Relaxed structures: Re(0001) on N-ended Ta2N(11−21) (ε-Fe2N structure)

The metal film is strained to fit the substrate, and the learned potential PET-MAD placed it. DFT then relaxed the substrate's upper half and the film's two nearest planes, with the rest of the film rigid.

The substrate's slab alone (12 N and 24 Ta atoms), relaxed in r2SCAN+rVV10:
36
Lattice="7.2167 0 0 1.4244 7.0747 0 0 0 27.4983" pbc="T T F"
N 1.862 1.575 5.519
N 7.181 3.943 5.5
Ta 6.937 1.785 5.663
Ta 5.106 4.09 5.675
Ta 3.019 6.564 5.657
Ta 3.993 1.327 5.938
Ta 2.045 3.654 5.948
Ta 7.42 6.055 5.875
N 3.555 4.91 6.831
Ta 1.729 1.429 7.822
Ta 5.095 6.152 7.803
Ta 7.042 3.779 7.852
N 7.208 5.921 7.96
Ta 5.968 0.986 8.215
Ta 4.059 3.332 8.212
Ta 2.098 5.686 8.199
N 7.47 2.177 9.187
N 3.608 6.893 9.187
Ta 3.658 1.079 10.135
Ta 7.063 5.779 10.135
Ta 1.72 3.397 10.176
N 3.84 3.192 10.396
Ta 0.678 0.546 10.533
Ta 4.054 5.289 10.523
Ta 5.979 2.891 10.59
N 5.6 6.584 11.441
Ta 5.637 0.681 12.46
Ta 3.674 2.985 12.519
Ta 1.761 5.394 12.585
Ta 0.781 2.565 12.671
Ta 6.019 4.878 12.656
Ta 2.652 0.197 12.768
N 0.534 0.436 12.829
N 3.858 5.105 12.854
N 4.121 1.351 13.6
N 7.648 4.281 13.601

The strained film alone (32 Re atoms), relaxed in r2SCAN+rVV10:
32
Lattice="7.2167 0 0 1.4244 7.0747 0 0 0 27.4983" pbc="T T F"
Re 2.155 0.814 15.574
Re 6.843 1.699 15.574
Re 4.315 2.583 15.574
Re 1.787 3.467 15.574
Re 6.475 4.352 15.574
Re 3.947 5.236 15.574
Re 1.419 6.12 15.574
Re 6.107 7.005 15.574
Re 0.605 0.503 17.692
Re 5.293 1.387 17.692
Re 2.765 2.271 17.692
Re 7.454 3.156 17.692
Re 4.925 4.04 17.692
Re 2.397 4.924 17.692
Re 7.086 5.809 17.692
Re 4.557 6.693 17.692
Re 2.144 0.827 20.004
Re 6.833 1.712 20.004
Re 4.305 2.596 20.004
Re 1.777 3.48 20.004
Re 6.465 4.364 20.004
Re 3.937 5.249 20.004
Re 1.409 6.133 20.004
Re 6.097 7.018 20.004
Re 0.582 0.532 22.229
Re 5.27 1.417 22.229
Re 2.742 2.301 22.229
Re 7.43 3.185 22.229
Re 4.902 4.07 22.229
Re 2.374 4.954 22.229
Re 7.062 5.838 22.229
Re 4.534 6.723 22.229
